Relaxed structures: Fr5CuO2Po

In Fr5CuO2Po, one Po atom in 4 was replaced by Cl or Sb. All runs used one cell of 36 atoms, in which the atoms and the lattice relaxed.

Fr5CuO2Po (P4/mmm), relaxed in PBEsol (VASP):
{"group": "P4/mmm", "cell": {"a": 6.04, "c": 9.593}, "sites": [["Cu", "1b", 0, 0, 0.5], ["Fr", "1a", 0, 0, 0], ["Fr", "4i", 0, 0.5, 0.2771], ["O", "2g", 0, 0, 0.3131], ["Po", "1c", 0.5, 0.5, 0]]}

Cl substituting for Po in Fr5CuO2Po (P4/mmm), 1 in 4, spin-polarized, relaxed in r2SCAN (VASP):
{"group": "I4/mmm", "cell": {"a": 12.253, "c": 19.363}, "sites": [["Cl", "2b", 0, 0, 0.5], ["Cu", "8f", 0.25, 0.25, 0.25], ["Fr", "8h", 0.237, 0.237, 0], ["Fr", "16n", 0, 0.2421, 0.3672], ["Fr", "16n", 0, 0.2507, 0.147], ["O", "16m", 0.246, 0.246, 0.3431], ["Po", "2a", 0, 0, 0], ["Po", "4c", 0, 0.5, 0]]}

Cl substituting for Po in Fr5CuO2Po (P4/mmm), 1 in 4, spin-polarized, relaxed in PBEsol (VASP):
{"group": "I4/mmm", "cell": {"a": 12.061, "c": 19.032}, "sites": [["Cl", "2b", 0, 0, 0.5], ["Cu", "8f", 0.25, 0.25, 0.25], ["Fr", "8h", 0.2343, 0.2343, 0], ["Fr", "16n", 0, 0.2418, 0.3699], ["Fr", "16n", 0, 0.2523, 0.1476], ["O", "16m", 0.2456, 0.2456, 0.3443], ["Po", "2a", 0, 0, 0], ["Po", "4c", 0, 0.5, 0]]}

Sb substituting for Po in Fr5CuO2Po (P4/mmm), 1 in 4, relaxed in r2SCAN (VASP):
{"group": "I4/mmm", "cell": {"a": 12.286, "c": 19.529}, "sites": [["Cu", "8f", 0.25, 0.25, 0.25], ["Fr", "8h", 0.2476, 0.2476, 0.5], ["Fr", "16n", 0, 0.2462, 0.3616], ["Fr", "16n", 0, 0.2518, 0.1388], ["O", "16m", 0.2489, 0.2489, 0.1587], ["Po", "2a", 0, 0, 0], ["Po", "4c", 0, 0.5, 0], ["Sb", "2b", 0, 0, 0.5]]}

Sb substituting for Po in Fr5CuO2Po (P4/mmm), 1 in 4, relaxed in PBEsol (VASP):
{"group": "I4/mmm", "cell": {"a": 12.081, "c": 19.213}, "sites": [["Cu", "8f", 0.25, 0.25, 0.25], ["Fr", "8h", 0.2472, 0.2472, 0.5], ["Fr", "16n", 0, 0.2462, 0.3626], ["Fr", "16n", 0, 0.2518, 0.1379], ["O", "16m", 0.2488, 0.2488, 0.1575], ["Po", "2a", 0, 0, 0], ["Po", "4c", 0, 0.5, 0], ["Sb", "2b", 0, 0, 0.5]]}
